Relaxed structures: Cmcm HfGe2(001) on Amm2 SrNb6O16(010)

2 cells of HfGe2(001) on 1 of SrNb6O16(010), with [100] along [100]; the film is strained by +2.1% and −0.9% in the plane and −0.3% along its normal. The learned potential PET-MAD placed the film on the substrate, for up to three pairs of terminations. DFT then relaxed up to 6 Å on each side of the interface, with the rest of the substrate held and the rest of the film rigid, and the same atoms of each slab alone.

The interface (28 Ge, 14 Hf, 24 Nb, 64 O and 4 Sr atoms), relaxed in r2SCAN+rVV10:
134
Lattice="3.8582 0 0 0 14.8051 0 0 0 48" pbc="T T F"
O 1.882 4.424 7.061
O 3.836 2.37 7.773
Nb 1.953 2.936 8.134
O 1.902 7.828 8.234
O 3.797 5.824 8.264
Nb 1.774 5.99 8.434
O 1.893 13.293 8.568
Sr 3.81 14.705 8.94
O 1.887 1.362 9.457
O 1.929 4.085 9.568
O 1.918 10.433 9.562
Nb 2.066 8.612 10.065
Nb 1.869 12.247 10.08
O 0.017 8.449 10.184
O 3.827 12.462 10.231
O 1.898 6.43 10.352
O 3.808 1.2 11.242
O 1.911 14.034 11.341
Nb 1.782 1.202 11.451
Nb 2.027 4.875 11.624
O 0.012 5.118 11.678
O 1.937 3.054 12.01
O 1.924 8.689 12.034
O 1.924 11.685 12.142
O 1.929 0.619 13.38
O 1.929 5.731 13.38
Sr 0 7.399 13.38
O 0 9.996 13.38
Nb 1.929 10.228 13.38
O 0 13.265 13.38
Nb 1.929 13.394 13.38
O 1.929 8.649 14.693
O 1.929 11.663 14.667
O 1.929 3.175 14.894
O 0 5.337 15.149
O 0 1.27 15.307
Nb 1.929 1.252 15.301
Nb 1.929 4.996 15.256
O 1.929 13.993 15.367
O 1.929 6.59 16.551
O 0 8.672 16.61
Nb 1.929 8.655 16.617
Nb 1.929 12.399 16.661
O 0 12.739 16.769
O 1.929 10.578 17.023
O 1.929 1.247 17.224
O 1.929 4.261 17.25
O 0 2.594 18.538
Nb 1.929 2.825 18.538
O 0 5.863 18.538
Nb 1.929 5.992 18.538
O 1.929 8.021 18.538
O 1.929 13.133 18.538
Sr 0 14.802 18.538
O 1.929 4.261 19.826
O 1.929 1.247 19.851
O 1.929 10.578 20.053
O 0 12.739 20.307
Nb 1.929 12.399 20.415
O 1.929 6.59 20.525
O 0 8.672 20.466
Nb 1.929 8.655 20.459
O 1.929 13.993 21.709
O 0 1.27 21.768
Nb 1.929 1.252 21.775
Nb 1.929 4.996 21.819
O 0 5.337 21.927
O 1.929 3.184 22.216
O 1.926 8.734 22.386
O 1.937 11.696 22.442
Sr 3.855 7.498 23.494
O 1.928 5.901 23.59
O 1.941 0.634 23.73
Nb 2.029 13.475 23.711
O 3.853 10.02 23.849
Nb 1.92 10.288 23.751
O 3.857 13.341 23.819
O 1.928 11.734 24.996
O 1.926 8.611 25.083
O 1.932 3.348 25.343
O 3.856 5.513 25.31
Nb 1.923 5.169 25.383
O 0.028 1.32 25.606
Nb 2.057 1.385 25.795
O 1.946 14.089 25.92
O 1.929 6.462 26.848
Nb 1.93 8.345 26.968
Nb 1.927 12.452 26.958
O 3.857 11.907 27.068
O 0.001 8.767 27.294
O 1.963 1.831 27.58
O 1.93 10.332 27.661
Hf 0.001 10.521 28.671
Ge 0.016 4.603 29.339
Ge 0.023 0.243 29.506
Hf 1.943 2.493 29.461
Ge 1.934 12.746 29.52
Ge 1.936 7.571 29.588
Ge 1.939 10.563 31.056
Ge 0.01 7.896 31.228
Ge 1.945 0.383 31.337
Hf 1.942 5.528 31.329
Ge 0.014 3.17 31.38
Hf 0.01 13.018 31.483
Ge 0.013 4.974 33.212
Ge 1.942 7.76 33.217
Hf 0.013 9.942 33.185
Ge 1.94 12.274 33.211
Ge 0.015 0.381 33.262
Hf 1.942 2.535 33.275
Ge 1.943 0.353 35.088
Ge 0.014 3.181 35.09
Hf 1.94 5.632 35.088
Ge 0.014 7.755 35.088
Ge 1.943 10.583 35.09
Hf 0.011 13.035 35.088
Hf 1.943 2.476 36.921
Ge 0.011 5.005 36.941
Hf 0.013 9.878 36.921
Ge 1.94 12.407 36.941
Ge 0.013 0.351 36.975
Ge 1.942 7.753 36.975
Ge 0.013 3.23 38.738
Ge 1.943 10.633 38.738
Hf 1.942 5.586 38.906
Hf 0.013 12.989 38.906
Ge 1.95 0.332 38.96
Ge 0.021 7.735 38.96
Hf 1.944 2.577 40.518
Hf 0.015 9.979 40.518
Ge 0.019 0.403 40.734
Ge 1.948 7.805 40.734
Ge 0.016 4.596 40.862
Ge 1.945 11.998 40.862

The strained slab of Cmcm HfGe2(001) alone (28 Ge and 14 Hf atoms), relaxed in r2SCAN+rVV10:
42
Lattice="3.8582 0 0 0 14.8051 0 0 0 25.6" pbc="T T F"
Ge 0.018 4.607 7.104
Ge 1.948 12.009 7.104
Ge 0.018 0.427 7.172
Ge 1.948 7.829 7.172
Hf 1.948 2.614 7.378
Hf 0.018 10.017 7.378
Ge 1.948 0.349 8.947
Ge 0.018 7.751 8.947
Hf 1.947 5.599 8.974
Hf 0.018 13.001 8.974
Ge 0.018 3.167 9.16
Ge 1.948 10.57 9.16
Ge 0.018 0.357 10.924
Ge 0.018 4.981 10.916
Ge 1.948 7.759 10.924
Ge 1.947 12.383 10.916
Hf 1.948 2.51 10.982
Hf 0.019 9.913 10.982
Ge 1.949 0.359 12.802
Ge 0.019 3.188 12.803
Hf 1.946 5.639 12.802
Ge 0.019 7.762 12.802
Ge 1.948 10.59 12.803
Hf 0.017 13.041 12.802
Hf 1.948 2.482 14.634
Hf 0.019 9.885 14.634
Ge 0.018 0.357 14.689
Ge 0.017 5.011 14.655
Ge 1.947 7.76 14.689
Ge 1.946 12.414 14.655
Ge 0.019 3.237 16.452
Ge 1.948 10.639 16.452
Hf 1.948 5.593 16.62
Hf 0.018 12.995 16.62
Ge 1.955 0.339 16.674
Ge 0.026 7.742 16.674
Hf 1.95 2.583 18.232
Hf 0.021 9.986 18.232
Ge 0.024 0.409 18.448
Ge 1.954 7.812 18.448
Ge 0.021 4.602 18.576
Ge 1.95 12.005 18.576

The interface (28 Ge, 14 Hf, 24 Nb, 64 O and 4 Sr atoms), relaxed in r2SCAN+rVV10:
134
Lattice="3.8582 0 0 0 14.8051 0 0 0 48" pbc="T T F"
O 1.938 1.073 7.275
O 0.021 8.468 7.801
O 1.962 10.428 7.767
O 0.031 12.49 7.845
O 1.95 6.51 8.084
Nb 1.921 8.445 8.219
Nb 1.837 12.226 8.312
Nb 1.938 1.299 8.96
O 1.939 3.468 9.149
O 0.01 1.399 9.366
O 1.956 13.978 9.363
Nb 1.943 5.21 9.522
O 0.012 5.585 9.735
O 1.925 8.556 10.04
O 1.854 11.618 10.111
O 1.892 0.66 11.429
O 3.855 9.961 11.352
O 3.853 13.252 11.408
Nb 1.828 13.599 11.375
O 1.935 5.748 11.487
Nb 1.989 10.249 11.521
Sr 0.005 7.36 11.574
O 1.917 8.662 12.729
O 1.933 11.624 12.727
O 1.929 3.175 12.962
O 0 5.337 13.217
Nb 1.929 4.996 13.324
O 0 1.27 13.375
Nb 1.929 1.252 13.369
O 1.929 13.993 13.435
O 1.929 6.59 14.619
O 0 8.672 14.678
Nb 1.929 8.655 14.685
Nb 1.929 12.399 14.729
O 0 12.739 14.837
O 1.929 10.578 15.091
O 1.929 1.247 15.292
O 1.929 4.261 15.318
O 0 2.594 16.606
Nb 1.929 2.825 16.606
O 0 5.863 16.606
Nb 1.929 5.992 16.606
O 1.929 8.021 16.606
O 1.929 13.133 16.606
Sr 0 14.802 16.606
O 1.929 1.247 17.919
O 1.929 4.261 17.894
O 1.929 10.578 18.121
O 0 12.739 18.375
O 0 8.672 18.534
Nb 1.929 8.655 18.527
Nb 1.929 12.399 18.483
O 1.929 6.59 18.593
O 0 1.27 19.836
Nb 1.929 1.252 19.843
O 1.929 13.993 19.777
Nb 1.929 4.996 19.887
O 0 5.337 19.995
O 1.929 3.175 20.249
O 1.929 8.649 20.45
O 1.929 11.663 20.476
O 1.929 0.619 21.764
O 1.929 5.731 21.764
Sr 0 7.399 21.764
O 0 9.996 21.764
Nb 1.929 10.228 21.764
O 0 13.265 21.764
Nb 1.929 13.394 21.764
O 1.924 8.673 23.05
O 1.933 11.684 23.044
O 1.933 3.116 23.285
O 0.001 5.249 23.502
Nb 2.038 1.231 23.627
Nb 1.923 4.99 23.609
O 1.941 14.021 23.819
O 0.033 1.203 23.869
O 1.93 6.598 24.814
O 3.804 8.643 24.924
Nb 1.757 8.611 25.003
Nb 1.959 12.262 25.049
O 0.021 12.584 25.049
O 1.945 10.504 25.487
O 1.95 4.357 25.61
O 1.958 1.272 25.683
Sr 0.035 14.721 26.285
Nb 1.97 2.866 26.767
O 0.029 2.659 26.9
Nb 1.96 6.108 26.872
O 1.932 8.008 26.868
O 1.952 13.014 26.922
O 0.029 5.688 27.043
O 1.959 4.416 28.238
Hf 1.955 12.536 28.937
Hf 0.029 5.134 29.141
Ge 0.026 10.354 29.13
Ge 1.948 1.676 29.151
Ge 1.956 7.29 29.298
Ge 0.025 14.598 29.33
Ge 0.027 2.782 30.95
Ge 1.956 10.335 30.955
Hf 0.027 8.187 31.06
Ge 0.028 12.881 31.11
Ge 1.958 5.588 31.178
Hf 1.956 0.483 31.38
Ge 1.956 2.787 32.924
Ge 1.956 7.386 32.955
Ge 0.028 10.216 32.983
Hf 0.029 4.949 33.062
Hf 1.957 12.334 33.052
Ge 0.027 14.715 33.101
Hf 1.955 0.654 34.879
Ge 0.029 2.777 34.88
Ge 1.958 5.605 34.881
Hf 0.026 8.056 34.879
Ge 1.958 10.18 34.88
Ge 0.029 13.008 34.881
Ge 0.026 0.026 36.733
Hf 0.029 4.9 36.712
Ge 1.955 7.429 36.733
Hf 1.958 12.303 36.712
Ge 1.957 2.775 36.767
Ge 0.028 10.178 36.767
Ge 1.958 5.655 38.53
Ge 0.029 13.057 38.53
Hf 1.957 0.608 38.697
Hf 0.028 8.01 38.697
Ge 0.036 2.757 38.751
Ge 1.965 10.159 38.751
Hf 0.03 5.001 40.309
Hf 1.959 12.403 40.309
Ge 1.963 2.827 40.526
Ge 0.034 10.23 40.526
Ge 1.96 7.02 40.654
Ge 0.031 14.422 40.654
